Relaxed point defects in Lu2W3O12 (Pbcn)

Each is one defect in a periodic cell, named by the atoms that it adds and removes. Nearby atoms may have rearranged, and its site needn't be the most stable one. Unless it was free, the lattice is the bulk crystal's, which may come from another functional.

One interstitial Ca atom (CaLu8O48W12, net moment 2 μB), relaxed in r2SCAN with the lattice free:
69
Lattice="-0.0495 9.8064 0.0283 0.1233 0.0288 9.9433 13.7581 9.7672 10.1413" pbc="T T T"
O 1.301 10.512 1.816
O 2.297 3.564 2.105
W 0.018 9.525 2.553
O 0.76 8.351 3.648
W 2.078 3.839 3.848
W 4.86 8.737 3.809
O 5.07 10.504 3.835
O 2.145 5.578 4.188
O 0.47 3.24 4.322
O 3.367 3.009 4.745
O 3.529 8.275 4.887
Lu 5.422 12.213 5.187
Lu 1.638 7.352 5.384
O 7.863 5.973 6.234
O 8.244 9.054 6.324
O 1.02 9.055 6.648
O 5.837 13.724 6.748
O 4.878 11.019 6.933
O 2.334 6.314 7.182
W 6.922 5.142 7.483
O 9.216 11.26 7.959
O 5.917 6.307 8.36
W 4.952 10.867 8.702
O 7.961 14.13 8.659
O 0.836 1.099 8.816
W 1.98 5.965 8.887
O 1.744 4.216 9.093
O 4.823 9.154 9.112
O 0.485 6.799 9.344
O 6.474 11.541 9.312
O 3.618 11.732 9.489
Lu 8.51 12.264 9.687
O 3.319 6.523 9.905
Lu 11.998 17.06 9.959
O 10.569 12.949 10.126
Lu 5.343 7.346 10.202
Lu 1.741 2.41 10.316
O 7.291 8.249 10.528
O 10.111 7.659 10.75
O 13.286 12.672 11.028
O 8.775 10.63 11.081
O 11.975 15.226 11.224
O 6.156 5.572 11.264
W 8.815 8.77 11.31
W 11.745 13.474 11.331
O 12.85 18.437 11.449
O 8.111 13.263 11.752
O 4.645 8.225 12.099
W 7.144 14.595 12.487
O 11.152 12.949 12.955
O 8.302 5.966 13.181
O 9.129 9.046 13.151
Ca 9.114 11.502 13.153
O 12.731 10.543 13.583
O 6.126 13.859 13.73
O 6.462 7.963 14.298
Lu 8.602 7.574 14.722
Lu 12.194 12.233 14.896
O 7.635 11.546 14.988
O 10.234 11.409 15.164
O 10.575 16.795 15.4
O 11.599 14.103 15.862
O 13.371 16.34 15.939
W 8.846 10.804 16.244
W 11.732 15.813 16.33
O 12.905 11.182 16.634
W 13.694 10 17.702
O 11.483 15.985 18.084
O 12.468 8.951 18.44
